Relaxed structures: Fm-3m Pt(111) on P63/mmc Re(0001)

7 cells of Pt(111) on 7 of Re(0001), with [1-32] along [5-4-10]; the film is strained by −1.1% and −1.1% in the plane and +1.8% along its normal. The learned potential PET-MAD placed the film on the substrate, for up to three pairs of terminations. DFT then relaxed up to 6 Å on each side of the interface, with the rest of the substrate held and the rest of the film rigid, and the same atoms of each slab alone.

The interface (Pt42Re42), relaxed in r2SCAN+rVV10:
84
Lattice="-1.3755 7.1473 0 -5.502 -4.7649 0 0 0 38.4" pbc="T T F"
Re -5.502 -3.176 6.749
Re -4.127 -0.793 6.749
Re -1.376 -0.793 6.749
Re -5.502 1.589 6.749
Re -2.751 1.589 6.749
Re -4.127 3.972 6.749
Re -1.376 3.972 6.749
Re -5.502 -1.588 8.867
Re -2.751 -1.588 8.867
Re -4.127 0.795 8.867
Re -1.375 0.795 8.867
Re -5.502 3.177 8.867
Re -2.751 3.177 8.867
Re -1.375 5.56 8.867
Re -5.502 -3.177 11.129
Re -4.127 -0.794 11.129
Re -1.375 -0.794 11.129
Re -5.502 1.588 11.129
Re -2.751 1.588 11.129
Re -4.127 3.971 11.129
Re -1.375 3.971 11.129
Re -5.495 -1.584 13.303
Re -2.745 -1.596 13.302
Re -4.127 0.798 13.287
Re -1.379 0.786 13.293
Re -5.5 3.169 13.306
Re -2.736 3.174 13.298
Re -1.379 5.558 13.291
Re -5.504 -3.164 15.563
Re -4.099 -0.789 15.574
Re -1.361 -0.772 15.616
Re -5.504 1.566 15.606
Re -2.766 1.579 15.594
Re -4.128 3.96 15.567
Re -1.368 3.976 15.622
Re -5.522 3.152 17.644
Re -5.463 -1.588 17.68
Re -2.682 -1.629 17.69
Re -1.373 0.889 17.743
Re -2.767 3.203 17.732
Re -4.145 0.755 17.831
Re -1.41 5.559 17.864
Pt -3.597 -0.935 20.033
Pt -3.043 1.754 20.03
Pt -0.907 -0.014 20.122
Pt -5.621 0.787 20.137
Pt -0.585 2.743 20.149
Pt -2.722 4.506 20.069
Pt -5.246 3.499 20.181
Pt -2.892 -2.392 22.443
Pt -5.075 -0.741 22.442
Pt -2.508 0.294 22.403
Pt -4.647 1.998 22.449
Pt -2.137 3.024 22.446
Pt -5.458 -3.466 22.463
Pt -1.706 5.728 22.478
Pt -4.464 -2.195 24.748
Pt -4.071 0.527 24.731
Pt -1.522 1.548 24.744
Pt -1.912 -1.166 24.757
Pt -6.23 2.231 24.764
Pt -3.68 3.259 24.757
Pt -1.124 4.268 24.773
Pt -6.032 -1.961 27.042
Pt -3.478 -0.94 27.042
Pt -0.923 0.081 27.042
Pt -5.639 0.762 27.042
Pt -3.085 1.783 27.042
Pt -5.246 3.485 27.042
Pt -2.692 4.506 27.042
Pt -5.441 -3.437 29.332
Pt -2.887 -2.416 29.332
Pt -5.048 -0.714 29.332
Pt -2.494 0.307 29.332
Pt -4.655 2.009 29.332
Pt -2.101 3.03 29.332
Pt -1.708 5.752 29.332
Pt -4.462 -2.19 31.661
Pt -1.907 -1.169 31.661
Pt -4.069 0.533 31.661
Pt -1.514 1.554 31.661
Pt -6.23 2.235 31.661
Pt -3.676 3.256 31.661
Pt -1.121 4.277 31.661

The strained slab of Fm-3m Pt(111) alone (Pt42), relaxed in r2SCAN+rVV10:
42
Lattice="-1.3755 7.1473 0 -5.502 -4.7649 0 0 0 25.6" pbc="T T F"
Pt -3.505 -0.891 7.039
Pt -0.951 0.13 7.039
Pt -5.667 0.811 7.038
Pt -3.113 1.832 7.039
Pt -0.558 2.853 7.039
Pt -5.274 3.534 7.039
Pt -2.72 4.555 7.04
Pt -5.457 -3.41 9.368
Pt -2.903 -2.388 9.369
Pt -5.064 -0.687 9.367
Pt -2.51 0.334 9.368
Pt -4.671 2.036 9.368
Pt -2.117 3.057 9.368
Pt -1.723 5.78 9.368
Pt -4.463 -2.18 11.657
Pt -1.909 -1.159 11.656
Pt -4.07 0.543 11.656
Pt -1.516 1.564 11.657
Pt -6.232 2.245 11.656
Pt -3.677 3.266 11.657
Pt -1.122 4.287 11.657
Pt -6.026 -1.959 13.943
Pt -3.471 -0.938 13.943
Pt -0.917 0.083 13.943
Pt -5.633 0.764 13.943
Pt -3.078 1.785 13.943
Pt -5.24 3.486 13.943
Pt -2.685 4.508 13.943
Pt -5.435 -3.435 16.233
Pt -2.88 -2.414 16.233
Pt -5.042 -0.713 16.233
Pt -2.487 0.308 16.233
Pt -4.649 2.01 16.233
Pt -2.094 3.031 16.233
Pt -1.701 5.754 16.233
Pt -4.455 -2.188 18.562
Pt -1.901 -1.167 18.562
Pt -4.062 0.535 18.562
Pt -1.508 1.556 18.562
Pt -6.224 2.236 18.562
Pt -3.669 3.257 18.562
Pt -1.115 4.278 18.562
